Relaxed surfaces of Cu3MnAs2 (P4mm)

Miller indices refer to the conventional cell with roughly a = 3.8 Å, c = 6.1 Å. A slab's termination, or an adsorbate's site, needn't be the most stable one. Unless it was free, the lattice is the bulk crystal's, which may come from another functional.

A (001) slab (4 As, 6 Cu and 2 Mn atoms, net moment 9 μB), relaxed in r2SCAN with the first 6 atoms held:
12
Lattice="3.7952 0 0 0 3.7952 0 0 0 24.2633" pbc="T T F"
As 0 0 6.017
Cu 1.898 1.898 6.119
Cu 1.898 0 7.783
Cu 0 1.898 7.783
As 1.898 1.898 9.511
Mn 0 0 9.781
Cu 1.898 1.898 11.984
As 0 0 12.3
Cu 1.898 0 13.858
Cu 0 1.898 13.858
Mn 0 0 15.803
As 1.898 1.898 15.751

A (001) slab with H added as an adsorbate (16 As, 24 Cu, 1 H and 8 Mn atoms, net moment 34.9 μB), relaxed in r2SCAN with the first 24 atoms held:
49
Lattice="7.5905 0 0 0 7.5905 0 0 0 24.2633" pbc="T T F"
As 0 0 6.017
As 3.795 0 6.017
As 0 3.795 6.017
As 3.795 3.795 6.017
Cu 1.898 1.898 6.119
Cu 5.693 1.898 6.119
Cu 1.898 5.693 6.119
Cu 5.693 5.693 6.119
Cu 1.898 0 7.783
Cu 5.693 0 7.783
Cu 0 1.898 7.783
Cu 3.795 1.898 7.783
Cu 1.898 3.795 7.783
Cu 5.693 3.795 7.783
Cu 0 5.693 7.783
Cu 3.795 5.693 7.783
As 1.898 1.898 9.511
As 5.693 1.898 9.511
As 1.898 5.693 9.511
As 5.693 5.693 9.511
Mn 0 0 9.781
Mn 3.795 0 9.781
Mn 0 3.795 9.781
Mn 3.795 3.795 9.781
Cu 1.885 1.885 11.987
Cu 5.695 1.885 11.987
Cu 1.885 5.695 11.987
Cu 5.695 5.695 11.986
As 3.791 3.791 12.277
As 7.586 3.791 12.3
As 3.791 7.586 12.3
As 7.586 7.586 12.289
Cu 3.792 1.894 13.844
Cu 1.894 3.792 13.844
Cu 5.69 3.792 13.844
Cu 3.792 5.69 13.844
Cu 7.587 1.874 13.877
Cu 7.587 5.708 13.877
Cu 1.874 7.587 13.877
Cu 5.708 7.587 13.877
As 1.91 1.91 15.719
As 5.678 1.91 15.719
As 1.91 5.678 15.719
As 5.679 5.679 15.72
Mn 3.794 3.794 15.783
Mn 7.588 3.794 15.8
Mn 3.794 7.588 15.8
Mn 7.586 7.586 15.97
H 7.581 7.581 17.59

A (001) slab with H added as an adsorbate (16 As, 24 Cu, 1 H and 8 Mn atoms, net moment 35.6 μB), relaxed in r2SCAN with the first 24 atoms held:
49
Lattice="7.5905 0 0 0 7.5905 0 0 0 24.2633" pbc="T T F"
Mn 0 0 5.977
Mn 3.795 0 5.977
As 1.898 1.898 6.033
As 5.693 1.898 6.033
Mn 0 3.795 5.977
Mn 3.795 3.795 5.977
As 1.898 5.693 6.033
As 5.693 5.693 6.033
Cu 1.898 0 7.925
Cu 5.693 0 7.925
Cu 0 1.898 7.925
Cu 3.795 1.898 7.925
Cu 1.898 3.795 7.925
Cu 5.693 3.795 7.925
Cu 0 5.693 7.925
Cu 3.795 5.693 7.925
As 0 0 9.49
As 3.795 0 9.49
As 0 3.795 9.49
As 3.795 3.795 9.49
Cu 1.898 1.898 9.781
Cu 5.693 1.898 9.781
Cu 1.898 5.693 9.781
Cu 5.693 5.693 9.781
Mn 3.748 3.748 12.008
Mn 7.549 3.71 11.991
Mn 3.71 7.549 11.991
Mn 7.569 7.569 12.004
As 5.643 5.643 12.235
As 5.684 1.828 12.278
As 1.882 1.882 12.293
As 1.828 5.684 12.278
Cu 7.504 5.605 13.914
Cu 5.605 7.504 13.914
Cu 3.8 1.829 14.04
Cu 5.635 3.67 13.967
Cu 1.829 3.8 14.04
Cu 3.67 5.635 13.967
Cu 1.869 0.042 14.072
Cu 0.042 1.869 14.072
Cu 5.575 5.575 15.58
Cu 5.778 1.741 15.674
As 3.768 3.768 15.739
Cu 1.741 5.778 15.674
Cu 2.031 2.031 15.796
As 7.473 3.932 15.763
As 3.932 7.473 15.763
As 0.247 0.247 16.073
H 1.226 1.226 17.003

A (001) slab with CO added as an adsorbate (16 As, 1 C, 24 Cu, 8 Mn and 1 O atoms, net moment 35.2 μB), relaxed in r2SCAN with the first 24 atoms held:
50
Lattice="7.5905 0 0 0 7.5905 0 0 0 24.2633" pbc="T T F"
As 0 0 6.017
As 3.795 0 6.017
As 0 3.795 6.017
As 3.795 3.795 6.017
Cu 1.898 1.898 6.119
Cu 5.693 1.898 6.119
Cu 1.898 5.693 6.119
Cu 5.693 5.693 6.119
Cu 1.898 0 7.783
Cu 5.693 0 7.783
Cu 0 1.898 7.783
Cu 3.795 1.898 7.783
Cu 1.898 3.795 7.783
Cu 5.693 3.795 7.783
Cu 0 5.693 7.783
Cu 3.795 5.693 7.783
As 1.898 1.898 9.511
As 5.693 1.898 9.511
As 1.898 5.693 9.511
As 5.693 5.693 9.511
Mn 0 0 9.781
Mn 3.795 0 9.781
Mn 0 3.795 9.781
Mn 3.795 3.795 9.781
Cu 1.891 1.885 11.985
Cu 5.701 1.885 11.985
Cu 1.891 5.695 11.986
Cu 5.7 5.695 11.986
As -0.001 3.791 12.303
As 3.795 3.791 12.285
As 0 7.586 12.295
As 3.795 7.586 12.303
Cu 3.795 1.893 13.844
Cu 1.896 3.79 13.844
Cu 5.693 3.79 13.844
Cu 3.795 5.689 13.845
Cu 0 1.882 13.876
Cu 0 5.7 13.878
Cu 1.886 7.585 13.877
Cu 5.703 7.585 13.877
As 1.915 1.913 15.733
As 5.673 1.912 15.732
As 1.916 5.67 15.732
As 5.673 5.67 15.732
Mn 3.794 3.791 15.77
Mn 7.589 3.791 15.803
Mn 3.794 7.586 15.803
Mn 7.589 7.587 15.832
C 7.587 7.589 17.876
O 7.585 0.001 19.013

A (001) slab (16 As, 24 Cu and 8 Mn atoms, net moment 35.8 μB), relaxed in r2SCAN with the first 24 atoms held:
48
Lattice="7.5905 0 0 0 7.5905 0 0 0 24.2633" pbc="T T F"
As 0 0 6.017
As 3.795 0 6.017
As 0 3.795 6.017
As 3.795 3.795 6.017
Cu 1.898 1.898 6.119
Cu 5.693 1.898 6.119
Cu 1.898 5.693 6.119
Cu 5.693 5.693 6.119
Cu 1.898 0 7.783
Cu 5.693 0 7.783
Cu 0 1.898 7.783
Cu 3.795 1.898 7.783
Cu 1.898 3.795 7.783
Cu 5.693 3.795 7.783
Cu 0 5.693 7.783
Cu 3.795 5.693 7.783
As 1.898 1.898 9.511
As 5.693 1.898 9.511
As 1.898 5.693 9.511
As 5.693 5.693 9.511
Mn 0 0 9.781
Mn 3.795 0 9.781
Mn 0 3.795 9.781
Mn 3.795 3.795 9.781
Cu 1.897 1.893 11.982
Cu 5.694 1.893 11.982
Cu 1.897 5.69 11.982
Cu 5.694 5.69 11.982
As 0 3.793 12.301
As 3.795 3.793 12.3
As 0 7.588 12.301
As 3.795 7.588 12.301
Cu 0 1.895 13.858
Cu 3.795 1.895 13.856
Cu 1.897 3.792 13.856
Cu 5.693 3.792 13.856
Cu 0 5.69 13.858
Cu 3.795 5.69 13.856
Cu 1.897 7.588 13.858
Cu 5.693 7.588 13.858
As 1.898 1.895 15.752
As 5.692 1.895 15.752
Mn 0 3.793 15.799
Mn 3.795 3.793 15.797
As 1.898 5.69 15.752
As 5.692 5.69 15.752
Mn 0 7.588 15.8
Mn 3.795 7.588 15.799
